Relaxed structures: I4/mmm Ca4As2O(101) on R-3m RbHoS2(0001)

3 cells of Ca4As2O(101) on 8 of RbHoS2(0001), with [13-1] along [1-540]; the film is strained by +2.5% and +0.5% in the plane and −0.3% along its normal. The learned potential PET-MAD placed the film on the substrate, for up to three pairs of terminations. DFT then relaxed up to 6 Å on each side of the interface, with the rest of the substrate held and the rest of the film rigid, and the same atoms of each slab alone.

The interface (36 As, 72 Ca, 24 Ho, 18 O, 24 Rb and 48 S atoms), relaxed in r2SCAN+rVV10:
222
Lattice="-10.0562 3.4836 0 -2.0112 -10.4507 0 0 0 61.44" pbc="T T F"
Rb -8.069 -6.981 6.729
Rb -10.08 -3.498 6.729
Rb -2.035 -3.498 6.729
Rb -4.047 -0.014 6.729
S -6.043 -8.131 8.784
S -2.011 -8.125 8.808
S -8.054 -4.648 8.784
S -4.022 -4.642 8.808
S -10.065 -1.164 8.784
S -6.033 -1.158 8.808
S -2.02 -1.164 8.784
S -8.044 2.325 8.808
Ho -4.012 -9.284 10.254
Ho -10.079 -5.817 10.292
Ho -6.024 -5.801 10.254
Ho -2.034 -5.817 10.292
Ho -8.035 -2.317 10.254
Ho -4.045 -2.333 10.292
Ho -10.046 1.166 10.254
Ho -6.056 1.151 10.292
S -8.034 -6.958 11.767
S -4.039 -6.974 11.766
S -10.046 -3.474 11.767
S -6.05 -3.49 11.766
S -2.001 -3.474 11.767
S -8.061 -0.006 11.766
S -4.012 0.009 11.767
S -0.016 -0.006 11.766
Rb -6.034 -8.128 14.08
Rb -2.011 -8.128 14.08
Rb -8.045 -4.645 14.08
Rb -4.022 -4.645 14.08
Rb -10.056 -1.161 14.08
Rb -6.034 -1.161 14.08
Rb -2.011 -1.161 14.08
Rb -8.045 2.322 14.08
S -4.022 -9.29 16.418
S -10.056 -5.806 16.418
S -6.034 -5.806 16.418
S -2.011 -5.806 16.418
S -8.045 -2.322 16.418
S -4.022 -2.322 16.418
S -10.056 1.161 16.418
S -6.034 1.161 16.418
Ho -8.045 -6.967 17.883
Ho -4.022 -6.967 17.883
Ho -10.056 -3.484 17.883
Ho -6.034 -3.484 17.883
Ho -2.011 -3.484 17.883
Ho -8.045 0 17.883
Ho -4.022 0 17.883
Ho 0 0 17.883
S -6.034 -8.128 19.347
S -2.011 -8.128 19.347
S -8.045 -4.645 19.347
S -4.022 -4.645 19.347
S -10.056 -1.161 19.347
S -6.034 -1.161 19.347
S -2.011 -1.161 19.347
S -8.045 2.322 19.347
Rb -4.022 -9.29 21.685
Rb -10.056 -5.806 21.685
Rb -6.034 -5.806 21.685
Rb -2.011 -5.806 21.685
Rb -8.045 -2.322 21.685
Rb -4.022 -2.322 21.685
Rb -10.056 1.161 21.685
Rb -6.034 1.161 21.685
S -3.981 -6.96 24.005
S -8.084 -6.925 24.003
S -6.026 -3.483 24.031
S -3.988 -0.052 24.024
S -1.974 -3.49 24.096
S -10.079 -3.441 24.102
S -8.069 0.002 24.06
S -0.023 0.002 24.085
Ho -6.072 -8.132 25.386
Ho -2.01 -8.138 25.514
Ho -8.047 -4.614 25.529
Ho -4.031 -4.644 25.468
Ho -6.029 -1.157 25.487
Ho -8.041 2.344 25.541
Ho -2.017 -1.187 25.572
Ho -10.011 -1.134 25.587
S -4.104 -9.216 26.939
S -6 -5.854 26.88
S -6.015 1.185 26.864
S -10.059 -5.776 26.999
S -3.975 -2.414 27.047
S -7.974 -2.276 26.954
S -10.033 1.178 27.049
S -2.136 -5.833 27.165
Ca -4.292 -7.052 28.774
Rb -2.37 -10.279 29.233
Rb -7.813 -7.023 29.216
Rb -9.713 -3.372 29.268
Rb -5.428 -0.704 29.287
Ca -3.003 -4.108 29.353
Ca -9.154 0.661 29.791
O -4.819 -5.385 30.097
O -1.297 -3.109 30.339
O -7.94 2.366 30.413
Ca -6.179 -3.987 31.314
As -3.646 0.99 31.634
As -1.804 -7.318 31.73
Ca -10.407 -6.383 31.733
Ca -2.238 -1.575 31.687
As -7.824 -1.454 31.683
Ca -4.647 -6.633 32.08
Ca -10.876 -0.976 32.141
Ca -6.706 1.415 32.066
As -7.766 -5.961 32.91
As -3.801 -3.638 33.027
As -9.893 2.137 33.236
Ca -3.272 -9.256 33.821
Ca -9.226 -3.476 33.773
Ca -5.285 -1.175 33.825
Ca -6.484 -8.285 34.363
O -4.471 -7.139 34.416
Ca -2.471 -5.998 34.45
O -10.492 -1.41 34.395
Ca -8.517 -0.17 34.395
O -6.45 0.927 34.368
Ca -9.77 -7.294 35.2
Ca -5.747 -4.971 35.2
Ca -1.725 -2.649 35.2
As -11.189 -4.811 36.021
As -7.166 -2.488 36.021
As -3.144 -0.166 36.021
Ca -4.159 -7.702 36.615
Ca -10.192 -1.896 36.615
Ca -6.17 0.426 36.615
As -7.181 -7.108 37.211
As -3.158 -4.785 37.211
As -9.192 1.021 37.211
Ca -8.606 -4.625 38.031
Ca -4.583 -2.302 38.031
Ca -0.56 0.02 38.031
O -3.838 -8.257 38.781
Ca -1.826 -7.097 38.781
O -9.871 -2.451 38.781
Ca -7.86 -1.291 38.781
O -5.849 -0.129 38.781
Ca -3.838 1.032 38.781
Ca -5.103 -6.087 39.53
Ca -1.081 -3.765 39.53
Ca -7.114 2.041 39.53
As -10.545 -5.926 40.352
As -6.522 -3.604 40.352
As -2.5 -1.281 40.352
Ca -3.515 -8.818 40.945
Ca -9.548 -3.012 40.945
Ca -5.526 -0.689 40.945
As -6.537 -8.223 41.542
As -2.514 -5.901 41.542
As -8.548 -0.095 41.542
Ca -7.962 -5.74 42.362
Ca -3.939 -3.418 42.362
Ca -9.973 2.388 42.362
O -3.194 -9.373 43.112
Ca -11.239 -4.729 43.112
O -9.227 -3.566 43.112
Ca -7.216 -2.406 43.112
O -5.205 -1.244 43.112
Ca -3.194 -0.084 43.112
Ca -4.459 -7.202 43.861
Ca -10.493 -1.396 43.861
Ca -6.47 0.926 43.861
As -9.901 -7.042 44.682
As -5.878 -4.719 44.682
As -1.856 -2.397 44.682
Ca -2.871 -9.933 45.276
Ca -8.904 -4.127 45.276
Ca -4.882 -1.805 45.276
As -1.87 -7.016 45.873
As -7.904 -1.21 45.873
As -3.881 1.112 45.873
Ca -7.317 -6.855 46.692
Ca -3.295 -4.533 46.692
Ca -9.329 1.273 46.692
Ca -10.595 -5.844 47.443
O -8.583 -4.682 47.443
Ca -6.572 -3.522 47.443
O -4.561 -2.36 47.443
Ca -2.55 -1.199 47.443
O -0.538 -0.037 47.443
Ca -3.815 -8.318 48.192
Ca -9.849 -2.512 48.192
Ca -5.826 -0.19 48.192
As -5.234 -5.835 49.013
As -1.212 -3.512 49.013
As -7.245 2.294 49.013
Ca -8.26 -5.243 49.607
Ca -4.238 -2.92 49.607
Ca -0.215 -0.598 49.607
As -11.304 -4.618 50.145
As -7.282 -2.296 50.145
As -3.259 0.027 50.145
Ca -6.72 -7.912 51.034
Ca -2.697 -5.59 51.034
Ca -8.731 0.216 51.034
Ca -9.951 -6.96 51.758
O -7.918 -5.838 51.79
Ca -5.929 -4.638 51.758
O -3.896 -3.515 51.79
Ca -1.906 -2.316 51.758
O -9.93 2.291 51.79
Ca -3.191 -9.386 52.352
Ca -9.225 -3.58 52.352
Ca -5.202 -1.257 52.352
As -4.636 -6.892 53.412
As -10.669 -1.087 53.412
As -6.647 1.236 53.412
Ca -7.783 -6.065 54.088
Ca -3.761 -3.743 54.088
Ca -9.794 2.063 54.088
As -10.703 -5.658 54.211
As -6.68 -3.336 54.211
As -2.658 -1.014 54.211
Ca -1.993 -6.835 54.71
Ca -8.027 -1.029 54.71
Ca -4.004 1.294 54.71

The strained slab of I4/mmm Ca4As2O(101) alone (36 As, 72 Ca and 18 O atoms), relaxed in r2SCAN+rVV10:
126
Lattice="-10.0562 3.4836 0 -2.0112 -10.4507 0 0 0 38.4" pbc="T T F"
Ca -7.123 -7.213 6.951
O -5.366 -5.614 7.047
Ca -3.101 -4.891 6.952
O -1.343 -3.292 7.046
Ca -9.134 0.915 6.952
O -7.377 2.515 7.047
Ca -10.372 -6.231 8.132
Ca -6.35 -3.909 8.132
Ca -2.327 -1.587 8.132
As -1.781 -7.176 8.545
As -7.814 -1.37 8.545
As -3.792 0.952 8.545
Ca -4.704 -6.757 8.934
Ca -10.738 -0.952 8.934
Ca -6.715 1.371 8.934
As -7.837 -5.978 9.686
As -3.814 -3.656 9.686
As -9.848 2.15 9.686
Ca -3.241 -9.293 10.528
Ca -9.274 -3.487 10.528
Ca -5.252 -1.165 10.528
Ca -6.506 -8.28 11.2
O -4.5 -7.11 11.205
Ca -2.483 -5.958 11.2
O -10.533 -1.304 11.205
Ca -8.517 -0.152 11.2
O -6.511 1.018 11.205
Ca -9.768 -7.29 11.95
Ca -5.745 -4.967 11.95
Ca -1.723 -2.645 11.95
As -11.187 -4.806 12.771
As -7.165 -2.484 12.771
As -3.142 -0.162 12.771
Ca -4.157 -7.698 13.365
Ca -10.191 -1.892 13.365
Ca -6.168 0.43 13.365
As -7.179 -7.103 13.962
As -3.157 -4.781 13.962
As -9.19 1.025 13.962
Ca -8.604 -4.62 14.781
Ca -4.581 -2.298 14.781
Ca -0.559 0.025 14.781
O -3.836 -8.253 15.532
Ca -1.825 -7.093 15.532
O -9.87 -2.447 15.532
Ca -7.858 -1.287 15.532
O -5.847 -0.124 15.532
Ca -3.836 1.036 15.532
Ca -5.101 -6.083 16.281
Ca -1.079 -3.76 16.281
Ca -7.113 2.046 16.281
As -10.543 -5.922 17.102
As -6.521 -3.599 17.102
As -2.498 -1.277 17.102
Ca -3.513 -8.813 17.696
Ca -9.547 -3.008 17.696
Ca -5.524 -0.685 17.696
As -6.535 -8.219 18.293
As -2.513 -5.896 18.293
As -8.546 -0.09 18.293
Ca -7.96 -5.736 19.112
Ca -3.937 -3.413 19.112
Ca -9.971 2.393 19.112
O -3.192 -9.368 19.863
Ca -11.237 -4.724 19.863
O -9.226 -3.562 19.863
Ca -7.215 -2.402 19.863
O -5.203 -1.24 19.863
Ca -3.192 -0.08 19.863
Ca -4.458 -7.198 20.612
Ca -10.491 -1.392 20.612
Ca -6.469 0.93 20.612
As -9.899 -7.037 21.433
As -5.877 -4.715 21.433
As -1.854 -2.393 21.433
Ca -2.869 -9.929 22.027
Ca -8.903 -4.123 22.027
Ca -4.88 -1.801 22.027
As -1.869 -7.012 22.624
As -7.902 -1.206 22.624
As -3.88 1.117 22.624
Ca -7.316 -6.851 23.443
Ca -3.293 -4.529 23.443
Ca -9.327 1.277 23.443
Ca -10.593 -5.84 24.193
O -8.582 -4.678 24.193
Ca -6.571 -3.517 24.193
O -4.559 -2.355 24.193
Ca -2.548 -1.195 24.193
O -0.537 -0.033 24.193
Ca -3.814 -8.313 24.942
Ca -9.847 -2.508 24.942
Ca -5.825 -0.185 24.942
As -5.233 -5.83 25.764
As -1.21 -3.508 25.764
As -7.244 2.298 25.764
Ca -8.259 -5.238 26.358
Ca -4.236 -2.916 26.358
Ca -0.214 -0.594 26.358
As -11.303 -4.614 26.896
As -7.28 -2.291 26.896
As -3.258 0.031 26.896
Ca -6.718 -7.908 27.785
Ca -2.696 -5.585 27.785
Ca -8.73 0.221 27.785
Ca -9.95 -6.956 28.509
O -7.917 -5.833 28.541
Ca -5.927 -4.634 28.509
O -3.894 -3.511 28.541
Ca -1.905 -2.311 28.509
O -9.928 2.295 28.541
Ca -3.19 -9.382 29.103
Ca -9.223 -3.576 29.103
Ca -5.201 -1.253 29.103
As -4.634 -6.888 30.163
As -10.668 -1.082 30.163
As -6.645 1.24 30.163
Ca -7.781 -6.061 30.839
Ca -3.759 -3.738 30.839
Ca -9.793 2.068 30.839
As -10.701 -5.654 30.962
As -6.678 -3.332 30.962
As -2.656 -1.009 30.962
Ca -1.991 -6.831 31.461
Ca -8.025 -1.025 31.461
Ca -4.003 1.298 31.461

The interface (36 As, 72 Ca, 24 Ho, 18 O, 24 Rb and 48 S atoms), relaxed in r2SCAN+rVV10:
222
Lattice="-10.0562 3.4836 0 -2.0112 -10.4507 0 0 0 64" pbc="T T F"
Rb -8.069 -6.981 7.648
Rb -10.08 -3.498 7.648
Rb -2.035 -3.498 7.648
Rb -4.047 -0.014 7.648
S -6.043 -8.131 9.704
S -2.011 -8.125 9.727
S -8.054 -4.648 9.704
S -4.022 -4.642 9.727
S -10.065 -1.164 9.704
S -6.033 -1.158 9.727
S -2.02 -1.164 9.704
S -8.044 2.325 9.727
Ho -4.012 -9.284 11.173
Ho -10.079 -5.817 11.211
Ho -6.024 -5.801 11.173
Ho -2.034 -5.817 11.211
Ho -8.035 -2.317 11.173
Ho -4.045 -2.333 11.211
Ho -10.046 1.166 11.173
Ho -6.056 1.151 11.211
S -8.034 -6.958 12.687
S -4.039 -6.974 12.686
S -10.046 -3.474 12.687
S -6.05 -3.49 12.686
S -2.001 -3.474 12.687
S -8.061 -0.006 12.686
S -4.012 0.009 12.687
S -0.016 -0.006 12.686
Rb -6.034 -8.128 15
Rb -2.011 -8.128 15
Rb -8.045 -4.645 15
Rb -4.022 -4.645 15
Rb -10.056 -1.161 15
Rb -6.034 -1.161 15
Rb -2.011 -1.161 15
Rb -8.045 2.322 15
S -4.022 -9.29 17.338
S -10.056 -5.806 17.338
S -6.034 -5.806 17.338
S -2.011 -5.806 17.338
S -8.045 -2.322 17.338
S -4.022 -2.322 17.338
S -10.056 1.161 17.338
S -6.034 1.161 17.338
Ho -8.045 -6.967 18.802
Ho -4.022 -6.967 18.802
Ho -10.056 -3.484 18.802
Ho -6.034 -3.484 18.802
Ho -2.011 -3.484 18.802
Ho -8.045 0 18.802
Ho -4.022 0 18.802
Ho 0 0 18.802
S -6.034 -8.128 20.267
S -2.011 -8.128 20.267
S -8.045 -4.645 20.267
S -4.022 -4.645 20.267
S -10.056 -1.161 20.267
S -6.034 -1.161 20.267
S -2.011 -1.161 20.267
S -8.045 2.322 20.267
Rb -4.022 -9.29 22.605
Rb -10.056 -5.806 22.605
Rb -6.034 -5.806 22.605
Rb -2.011 -5.806 22.605
Rb -8.045 -2.322 22.605
Rb -4.022 -2.322 22.605
Rb -10.056 1.161 22.605
Rb -6.034 1.161 22.605
S -2.01 -10.418 24.91
S -7.989 -6.965 24.942
S -8.038 -0.002 24.904
S -4.032 0.053 24.922
S -4.019 -6.941 24.988
S -10.069 -3.491 24.974
S -6.03 -3.5 24.955
S -2.032 -3.511 24.952
Ho -6.029 -1.145 26.322
Ho -8.029 2.332 26.314
Ho -8.035 -4.652 26.417
Ho -10.072 -1.167 26.408
Ho -2 -1.107 26.396
Ho -5.978 -8.132 26.469
Ho -2.053 -8.143 26.482
Ho -4.021 -4.646 26.473
S -4.045 -2.267 27.728
S -10.033 1.154 27.746
S -10.039 -5.855 27.772
S -8.02 -2.278 27.837
S -4.029 -9.299 27.923
S -6.038 -5.823 28.023
S -2.038 -5.802 28.025
S -6.003 1.276 28.023
Rb -9.871 -3.704 29.882
Rb -2.115 -3.134 29.895
Rb -5.916 -1.329 29.982
Rb -8.401 2.446 30.019
Ca -6.881 -7.31 30.183
Ca -3.382 -6.066 31.467
Ca -9.372 -0.307 32.122
As -8.651 -6.076 32.219
As -4.625 -3.696 32.286
As -0.672 -1.416 32.413
Ca -11.774 -5.59 32.559
Ca -7.54 -3.32 32.582
Ca -3.601 -0.667 32.594
As -4.661 -8.236 32.974
As -10.856 -2.546 33.073
As -6.791 -0.269 33.249
Ca -6.15 -5.94 34.097
Ca -7.981 2.319 34.119
Ca -2.212 -3.525 34.164
O -11.5 -5.818 34.789
Ca -9.449 -4.75 34.755
O -7.463 -3.57 34.792
Ca -5.413 -2.44 34.793
O -3.47 -1.136 34.803
Ca -1.374 -0.12 34.864
Ca -2.631 -7.25 35.484
Ca -8.61 -1.455 35.606
Ca -4.675 0.837 35.554
As -8.092 -7.091 36.388
As -4.069 -4.764 36.404
As -10.106 1.027 36.408
Ca -11.125 -6.483 36.953
Ca -7.102 -4.161 36.953
Ca -3.08 -1.838 36.953
As -4.09 -9.372 37.55
As -10.124 -3.566 37.55
As -6.102 -1.244 37.55
Ca -5.515 -6.889 38.369
Ca -1.493 -4.566 38.369
Ca -7.527 1.239 38.369
O -10.804 -7.038 39.119
Ca -8.793 -5.878 39.119
O -6.781 -4.715 39.119
Ca -4.77 -3.555 39.119
O -2.759 -2.393 39.119
Ca -0.748 -1.233 39.119
Ca -2.013 -8.351 39.868
Ca -8.047 -2.545 39.868
Ca -4.024 -0.223 39.868
As -7.455 -8.191 40.69
As -3.432 -5.868 40.69
As -9.466 -0.062 40.69
Ca -6.458 -5.276 41.283
Ca -2.436 -2.954 41.283
Ca -8.47 2.852 41.283
As -9.48 -4.681 41.88
As -5.458 -2.359 41.88
As -1.435 -0.037 41.88
Ca -4.871 -8.004 42.7
Ca -10.905 -2.198 42.7
Ca -6.883 0.124 42.7
Ca -8.149 -6.993 43.45
O -6.137 -5.831 43.45
Ca -4.126 -4.671 43.45
O -2.115 -3.509 43.45
Ca -10.16 1.135 43.45
O -8.148 2.297 43.45
Ca -11.425 -5.983 44.199
Ca -7.403 -3.661 44.199
Ca -3.38 -1.338 44.199
As -2.788 -6.983 45.02
As -8.822 -1.178 45.02
As -4.799 1.145 45.02
Ca -5.814 -6.392 45.614
Ca -1.792 -4.069 45.614
Ca -7.825 1.737 45.614
As -8.836 -5.797 46.211
As -4.814 -3.474 46.211
As -0.791 -1.152 46.211
Ca -4.227 -9.12 47.03
Ca -10.261 -3.314 47.03
Ca -6.239 -0.991 47.03
Ca -7.505 -8.108 47.781
O -5.493 -6.946 47.781
Ca -3.482 -5.786 47.781
O -1.471 -4.624 47.781
Ca -9.516 0.02 47.781
O -7.504 1.182 47.781
Ca -10.781 -7.099 48.53
Ca -6.759 -4.776 48.53
Ca -2.736 -2.454 48.53
As -2.144 -8.099 49.351
As -8.178 -2.293 49.351
As -4.155 0.029 49.351
Ca -5.17 -7.507 49.945
Ca -1.148 -5.185 49.945
Ca -7.181 0.621 49.945
As -8.192 -6.912 50.542
As -4.17 -4.59 50.542
As -10.203 1.216 50.542
Ca -9.617 -4.429 51.361
Ca -5.595 -2.107 51.361
Ca -1.572 0.215 51.361
O -4.815 -8.113 52.091
Ca -2.816 -6.932 52.089
O -10.849 -2.307 52.091
Ca -8.849 -1.126 52.089
O -6.826 0.016 52.091
Ca -4.827 1.196 52.089
Ca -6.083 -5.913 52.791
Ca -2.061 -3.59 52.791
Ca -8.094 2.215 52.791
As -11.549 -5.742 53.628
As -7.527 -3.419 53.628
As -3.504 -1.097 53.628
Ca -4.615 -8.464 54.354
Ca -10.649 -2.658 54.354
Ca -6.626 -0.335 54.354
As -7.54 -8.041 54.744
As -3.518 -5.719 54.744
As -9.552 0.087 54.744
Ca -9.018 -5.485 55.2
Ca -4.996 -3.162 55.2
Ca -0.974 -0.84 55.2
O -3.97 -9.586 56.265
O -10.004 -3.78 56.265
O -5.982 -1.458 56.265
Ca -2.223 -7.964 56.372
Ca -8.256 -2.158 56.372
Ca -4.234 0.164 56.372

The strained slab of I4/mmm Ca4As2O(101) alone (36 As, 72 Ca and 18 O atoms), relaxed in r2SCAN+rVV10:
126
Lattice="-10.0562 3.4836 0 -2.0112 -10.4507 0 0 0 38.4" pbc="T T F"
Ca -7.358 -8.358 6.941
Ca -3.334 -6.035 6.942
Ca -9.369 -0.231 6.941
As -8.687 -6.045 7.429
As -4.663 -3.722 7.429
As -0.64 -1.399 7.43
Ca -11.601 -5.641 7.558
Ca -7.578 -3.318 7.558
Ca -3.555 -0.996 7.557
As -4.705 -8.302 8.239
As -10.737 -2.495 8.241
As -6.715 -0.174 8.239
Ca -6.143 -5.805 9.301
Ca -2.121 -3.48 9.302
Ca -8.154 2.32 9.301
O -11.47 -5.867 9.858
Ca -9.435 -4.745 9.887
O -7.444 -3.549 9.857
Ca -5.412 -2.423 9.887
O -3.421 -1.228 9.856
Ca -1.39 -0.099 9.887
Ca -2.606 -7.276 10.613
Ca -8.643 -1.47 10.613
Ca -4.62 0.853 10.614
As -8.081 -7.092 11.504
As -4.058 -4.769 11.504
As -10.091 1.037 11.505
Ca -11.125 -6.466 12.04
Ca -7.102 -4.144 12.04
Ca -3.08 -1.822 12.04
As -4.09 -9.355 12.636
As -10.124 -3.549 12.636
As -6.102 -1.227 12.636
Ca -5.515 -6.872 13.456
Ca -1.493 -4.55 13.456
Ca -7.527 1.256 13.456
O -10.804 -7.021 14.206
Ca -8.793 -5.861 14.206
O -6.781 -4.699 14.206
Ca -4.77 -3.538 14.206
O -2.759 -2.376 14.206
Ca -0.748 -1.216 14.206
Ca -2.013 -8.335 14.955
Ca -8.047 -2.529 14.955
Ca -4.024 -0.206 14.955
As -7.455 -8.174 15.777
As -3.432 -5.851 15.777
As -9.466 -0.045 15.777
Ca -6.458 -5.26 16.37
Ca -2.436 -2.937 16.37
Ca -8.47 2.869 16.37
As -9.48 -4.665 16.967
As -5.458 -2.342 16.967
As -1.435 -0.02 16.967
Ca -4.871 -7.988 17.787
Ca -10.905 -2.182 17.787
Ca -6.883 0.141 17.787
Ca -8.149 -6.976 18.537
O -6.137 -5.814 18.537
Ca -4.126 -4.654 18.537
O -2.115 -3.492 18.537
Ca -10.16 1.152 18.537
O -8.148 2.314 18.537
Ca -11.425 -5.966 19.286
Ca -7.403 -3.644 19.286
Ca -3.38 -1.322 19.286
As -2.788 -6.967 20.107
As -8.822 -1.161 20.107
As -4.799 1.161 20.107
Ca -5.814 -6.375 20.701
Ca -1.792 -4.053 20.701
Ca -7.825 1.753 20.701
As -8.836 -5.78 21.298
As -4.814 -3.458 21.298
As -0.791 -1.135 21.298
Ca -4.227 -9.103 22.117
Ca -10.261 -3.297 22.117
Ca -6.239 -0.975 22.117
Ca -7.504 -8.092 22.868
O -5.493 -6.93 22.868
Ca -3.482 -5.769 22.868
O -1.471 -4.607 22.868
Ca -9.516 0.037 22.868
O -7.504 1.199 22.868
Ca -10.781 -7.082 23.617
Ca -6.759 -4.76 23.617
Ca -2.736 -2.437 23.617
As -2.144 -8.082 24.438
As -8.178 -2.276 24.438
As -4.155 0.046 24.438
Ca -5.17 -7.49 25.032
Ca -1.148 -5.168 25.032
Ca -7.181 0.638 25.032
As -8.192 -6.896 25.629
As -4.17 -4.573 25.629
As -10.203 1.233 25.629
Ca -9.617 -4.412 26.448
Ca -5.595 -2.09 26.448
Ca -1.572 0.232 26.448
O -4.815 -8.096 27.178
Ca -2.816 -6.915 27.176
O -10.849 -2.29 27.178
Ca -8.849 -1.109 27.176
O -6.826 0.032 27.178
Ca -4.827 1.213 27.176
Ca -6.083 -5.896 27.878
Ca -2.061 -3.574 27.878
Ca -8.094 2.232 27.878
As -11.549 -5.725 28.715
As -7.527 -3.403 28.715
As -3.504 -1.08 28.715
Ca -4.615 -8.447 29.441
Ca -10.649 -2.641 29.441
Ca -6.626 -0.319 29.441
As -7.54 -8.024 29.831
As -3.518 -5.702 29.831
As -9.552 0.104 29.831
Ca -9.018 -5.468 30.288
Ca -4.996 -3.146 30.288
Ca -0.974 -0.823 30.288
O -3.97 -9.569 31.352
O -10.004 -3.763 31.352
O -5.982 -1.441 31.352
Ca -2.223 -7.947 31.459
Ca -8.256 -2.141 31.459
Ca -4.234 0.181 31.459
